Relaxed crystal structures

ScHSe2 (Cmc21), relaxed in r2SCAN+D4:
{"group": "Cmc2_1", "cell": {"a": 3.888, "b": 17.632, "c": 5.333}, "sites": [["Sc", "4a", 0, 0.1925, 0], ["H", "4a", 0, 0.4369, 0.2656], ["Se", "4a", 0, 0.1979, 0.5013], ["Se", "4a", 0, 0.4148, 0.531]]}

CuScSe2 (P3m1), relaxed in r2SCAN+D4:
{"group": "P3m1", "cell": {"a": 3.901, "c": 6.27}, "sites": [["Sc", "1a", 0, 0, 0], ["Se", "1b", "1/3", "2/3", 0.2595], ["Se", "1c", "2/3", "1/3", 0.7732], ["Cu", "1c", "2/3", "1/3", 0.3943]]}

LaCuSe2 (P21/c), relaxed in r2SCAN+D4:
{"group": "P2_1/c", "cell": {"a": 6.809, "b": 7.571, "c": 7.212, "beta": 97.21}, "sites": [["La", "4e", 0.3095, 0.0503, 0.2001], ["Cu", "4e", 0.0663, 0.6585, 0.0477], ["Se", "4e", 0.0937, 0.3871, 0.2772], ["Se", "4e", 0.591, 0.2753, -0.0011]]}

YCuSe2 (P21/c), relaxed in r2SCAN+D4:
{"group": "P2_1/c", "cell": {"a": 6.587, "b": 7.269, "c": 7.02, "beta": 96.32}, "sites": [["Y", "4e", 0.3045, 0.0439, 0.1994], ["Cu", "4e", 0.0764, 0.6555, 0.0472], ["Se", "4e", 0.0968, 0.3868, 0.2821], ["Se", "4e", 0.5724, 0.2752, -0.0031]]}

LiYSe2 (R-3m), relaxed in r2SCAN+D4:
{"group": "R-3m", "cell": {"a": 4.05, "c": 19.36}, "sites": [["Li", "3a", 0, 0, 0], ["Y", "3b", 0, 0, 0.5], ["Se", "6c", 0, 0, 0.2511]]}

LiYSe2 (I41/amd), relaxed in r2SCAN+D4:
{"group": "I4_1/amd", "origin": 1, "cell": {"a": 5.659, "c": 11.53}, "sites": [["Y", "4a", 0, 0, 0], ["Li", "4b", 0, 0, 0.5], ["Se", "8e", 0, 0, 0.2464]]}

LiScSe2 (Imma), relaxed in r2SCAN+D4:
{"group": "Imma", "cell": {"a": 7.632, "b": 10.967, "c": 7.649}, "sites": [["Sc", "4a", 0, 0, 0], ["Li", "4b", 0, 0, 0.5], ["Li", "4c", 0.25, 0.25, 0.25], ["Sc", "4d", 0.25, 0.25, 0.75], ["Se", "8g", 0.25, -0.0028, 0.25], ["Se", "4e", 0, 0.25, 0.0023], ["Se", "4e", 0, 0.25, 0.5078]]}

LiScSe2 (Cmmm), relaxed in r2SCAN+rVV10:
{"group": "Cmmm", "cell": {"a": 7.715, "b": 10.857, "c": 7.77}, "sites": [["Sc", "4k", 0, 0, 0.2619], ["Sc", "4e", 0.25, 0.25, 0], ["Li", "4l", 0, 0.5, 0.2693], ["Li", "4f", 0.25, 0.25, 0.5], ["Se", "4g", 0.2459, 0, 0], ["Se", "4h", 0.2436, 0, 0.5], ["Se", "8n", 0, 0.2486, 0.2409]]}

LiScSe2 (P42/mmc), relaxed in r2SCAN+D4:
{"group": "P4_2/mmc", "cell": {"a": 7.768, "c": 5.42}, "sites": [["Sc", "4l", 0.263, 0, 0.5], ["Li", "4k", 0.2655, 0.5, 0.5], ["Se", "4j", 0.2394, 0, 0], ["Se", "4m", 0.241, 0.5, 0]]}

LiScSe2 (Cmme), relaxed in r2SCAN+rVV10:
{"group": "Cmme", "cell": {"a": 7.663, "b": 10.912, "c": 7.732}, "sites": [["Sc", "4a", 0.25, 0, 0], ["Li", "4b", 0.25, 0, 0.5], ["Sc", "4g", 0, 0.25, 0.2661], ["Li", "4g", 0, 0.25, 0.7377], ["Se", "4e", 0.25, 0.25, 0], ["Se", "4f", 0.25, 0.25, 0.5], ["Se", "8m", 0, 0.0055, 0.2423]]}

LiScSe2 (P2/m), relaxed in r2SCAN+rVV10:
{"group": "P2/m", "cell": {"a": 6.697, "b": 3.854, "c": 9.397, "beta": 90.86}, "sites": [["Sc", "1a", 0, 0, 0], ["Sc", "2n", 0.178, 0.5, 0.3344], ["Li", "1e", 0.5, 0.5, 0], ["Li", "2m", 0.6593, 0, 0.3403], ["Se", "1h", 0.5, 0.5, 0.5], ["Se", "1c", 0, 0, 0.5], ["Se", "2m", 0.3288, 0, 0.1698], ["Se", "2n", 0.8443, 0.5, 0.1659]]}

LiScSe2 (Pm), relaxed in r2SCAN+rVV10:
{"group": "Pm", "cell": {"a": 6.67, "b": 3.856, "c": 16.057, "beta": 97.71}, "sites": [["Sc", "1b", 0.203, 0.5, 0.108], ["Sc", "1b", 0.0082, 0.5, 0.4912], ["Sc", "1a", 0.5073, 0, 0.4914], ["Sc", "1b", 0.8006, 0.5, 0.891], ["Sc", "1a", 0.3066, 0, 0.8899], ["Li", "1a", 0.7217, 0, 0.1129], ["Li", "1b", 0.6177, 0.5, 0.2876], ["Li", "1a", 0.0989, 0, 0.2816], ["Li", "1b", 0.4019, 0.5, 0.6838], ["Li", "1a", 0.9051, 0, 0.685], ["Se", "1a", 0.0078, 0, -0.0091], ["Se", "1b", 0.4991, 0.5, -0.0118], ["Se", "1a", 0.4054, 0, 0.189], ["Se", "1b", 0.9102, 0.5, 0.1914], ["Se", "1a", 0.8103, 0, 0.3967], ["Se", "1b", 0.3112, 0.5, 0.397], ["Se", "1a", 0.2062, 0, 0.5905], ["Se", "1b", 0.7068, 0.5, 0.5905], ["Se", "1a", 0.6102, 0, 0.7961], ["Se", "1b", 0.1035, 0.5, 0.7961]]}

LiScSe2 (C2/m), relaxed in r2SCAN+D4:
{"group": "C2/m", "cell": {"a": 31.454, "b": 3.859, "c": 6.675, "beta": 95.14}, "sites": [["Sc", "2a", 0, 0, 0], ["Sc", "4i", 0.0994, 0, 0.681], ["Sc", "4i", 0.6997, 0, 0.9019], ["Li", "2d", 0, 0.5, 0.5], ["Li", "4i", 0.597, 0, 0.2081], ["Li", "4i", 0.2005, 0, 0.3906], ["Se", "4i", 0.5499, 0, 0.8515], ["Se", "4i", 0.0494, 0, 0.345], ["Se", "4i", 0.6487, 0, 0.5525], ["Se", "4i", 0.15, 0, 0.0353], ["Se", "4i", 0.7509, 0, 0.2466]]}
